Relaxed surfaces of Ta12N5Au6 (C2/m)

Miller indices refer to the conventional cell with roughly a = 5.3 Å, b = 9.1 Å, c = 14.3 Å, beta = 97.0°. A slab's termination, or an adsorbate's site, needn't be the most stable one. Unless it was free, the lattice is the bulk crystal's, which may come from another functional.

A (001) slab (6 Au, 5 N and 12 Ta atoms), relaxed in r2SCAN:
23
Lattice="5.2838 0 0 -2.6432 4.5751 0 0 0 26.73" pbc="T T F"
Au 0 0.001 7.489
Au 2.642 1.526 7.476
Au 0 3.051 7.476
Ta 1.737 0 9.665
Ta -0.869 1.504 9.665
Ta 1.773 3.072 9.666
N 2.642 1.525 10.897
N -0.001 3.05 10.897
Ta 3.531 0 12.142
Ta 0.876 1.517 12.141
Ta -1.767 3.058 12.142
N 0 0 13.365
Ta 1.753 0 14.588
Ta -0.877 1.517 14.588
Ta 1.765 3.058 14.588
N 2.641 1.525 15.833
N -0.001 3.05 15.833
Ta 3.547 0 17.065
Ta 0.867 1.503 17.064
Ta -1.775 3.072 17.065
Au 2.64 4.574 19.241
Au 2.641 1.525 19.254
Au -0.001 3.049 19.254

A (001) slab with H added as an adsorbate (18 Au, 1 H, 15 N and 36 Ta atoms), relaxed in r2SCAN with the first 36 atoms held:
70
Lattice="-0.0026 9.1503 0 -7.9244 -4.5751 0 0 0 26.73" pbc="T T F"
Au -5.283 -3.049 6.226
Au -2.641 -1.525 6.226
Au -5.283 0.001 6.239
Au 0 0.001 6.239
Au -2.642 1.526 6.226
Au -5.284 3.051 6.226
Au 0 3.051 6.226
Au -2.643 4.576 6.239
Au -0.002 6.101 6.226
Ta -6.151 -1.503 8.416
Ta -3.547 0 8.415
Ta -6.152 1.504 8.415
Ta -0.869 1.504 8.415
Ta -3.511 3.072 8.416
Ta -6.191 4.575 8.415
Ta -0.907 4.575 8.415
Ta -3.512 6.079 8.415
Ta -0.87 7.647 8.416
N -5.283 -3.05 9.647
N -2.641 -1.525 9.647
N -2.642 1.525 9.647
N -5.285 3.05 9.647
N -0.001 3.05 9.647
N -0.002 6.1 9.647
Ta -7.049 -3.058 10.891
Ta -4.407 -1.517 10.892
Ta -7.036 0 10.892
Ta -1.753 0 10.892
Ta -4.408 1.517 10.891
Ta -7.05 3.058 10.892
Ta -1.767 3.058 10.892
Ta -4.396 4.575 10.892
Ta -1.768 6.092 10.891
N -5.284 0 12.115
N 0 0 12.115
N -2.643 4.575 12.115
Ta -6.157 -1.522 13.325
Ta -3.526 0.003 13.338
Ta -6.157 1.518 13.344
Ta -0.882 1.518 13.325
Ta -3.52 3.061 13.345
Ta -6.176 4.573 13.344
Ta -0.887 4.58 13.324
Ta -3.524 6.096 13.338
Ta -0.879 7.628 13.339
N -2.641 -1.525 14.585
N -2.643 1.522 14.588
N -5.284 3.05 14.601
N -0.001 3.05 14.561
N -5.282 6.101 14.588
N -0.003 6.103 14.588
Ta -7.068 -3.051 15.797
Ta -4.414 -1.504 15.815
Ta -7.032 -0.02 15.797
Ta -1.737 0.001 15.815
Ta -1.751 3.072 15.797
Ta -1.774 6.08 15.815
Ta -4.4 1.516 15.853
Ta -7.055 3.052 15.853
Ta -4.398 4.582 15.853
Au -5.301 -3.039 18.004
Au -2.641 -1.525 18.009
Au -5.29 0.01 17.987
Au -2.623 1.536 18.004
Au -5.285 3.05 18.047
Au -7.916 4.575 17.987
Au -2.648 4.565 17.987
Au -0.002 6.078 18.005
Au -0.001 3.049 18.13
H -7.92 -1.535 19.763

A (001) slab with H added as an adsorbate (18 Au, 1 H, 15 N and 36 Ta atoms), relaxed in r2SCAN with the first 36 atoms held:
70
Lattice="-0.0026 9.1503 0 -7.9244 -4.5751 0 0 0 26.73" pbc="T T F"
Au -5.283 -3.049 6.226
Au -2.641 -1.525 6.226
Au -5.283 0.001 6.239
Au 0 0.001 6.239
Au -2.642 1.526 6.226
Au -5.284 3.051 6.226
Au 0 3.051 6.226
Au -2.643 4.576 6.239
Au -0.002 6.101 6.226
Ta -6.151 -1.503 8.416
Ta -3.547 0 8.415
Ta -6.152 1.504 8.415
Ta -0.869 1.504 8.415
Ta -3.511 3.072 8.416
Ta -6.191 4.575 8.415
Ta -0.907 4.575 8.415
Ta -3.512 6.079 8.415
Ta -0.87 7.647 8.416
N -5.283 -3.05 9.647
N -2.641 -1.525 9.647
N -2.642 1.525 9.647
N -5.285 3.05 9.647
N -0.001 3.05 9.647
N -0.002 6.1 9.647
Ta -7.049 -3.058 10.891
Ta -4.407 -1.517 10.892
Ta -7.036 0 10.892
Ta -1.753 0 10.892
Ta -4.408 1.517 10.891
Ta -7.05 3.058 10.892
Ta -1.767 3.058 10.892
Ta -4.396 4.575 10.892
Ta -1.768 6.092 10.891
N -5.284 0 12.115
N 0 0 12.115
N -2.643 4.575 12.115
Ta -6.161 -1.521 13.324
Ta -3.529 0 13.339
Ta -6.161 1.519 13.339
Ta -0.884 1.513 13.333
Ta -3.52 3.057 13.344
Ta -6.175 4.567 13.333
Ta -0.885 4.572 13.328
Ta -3.526 6.096 13.328
Ta -0.881 7.629 13.337
N -2.642 1.525 14.593
N -5.285 3.051 14.593
N -0.004 3.05 14.572
N -5.284 6.098 14.572
N -0.005 6.101 14.58
N -2.642 7.623 14.58
Ta -7.063 -3.083 15.766
Ta -4.415 -1.523 15.8
Ta -7.037 -0.01 15.8
Ta -1.756 -0.003 15.828
Ta -4.407 1.52 15.837
Ta -7.051 3.053 15.828
Ta -1.749 3.072 15.843
Ta -4.392 4.597 15.843
Ta -1.78 6.071 15.808
Au -5.381 -3.036 18.039
Au -7.864 -1.603 18.039
Au -5.256 0.048 17.956
Au -2.628 1.54 18.022
Au -5.279 3.07 18.022
Au -2.639 4.582 18.013
Au -0.013 6.068 18.006
Au -2.666 7.599 18.006
Au -0.033 9.097 17.972
H -6.58 -2.246 19.252
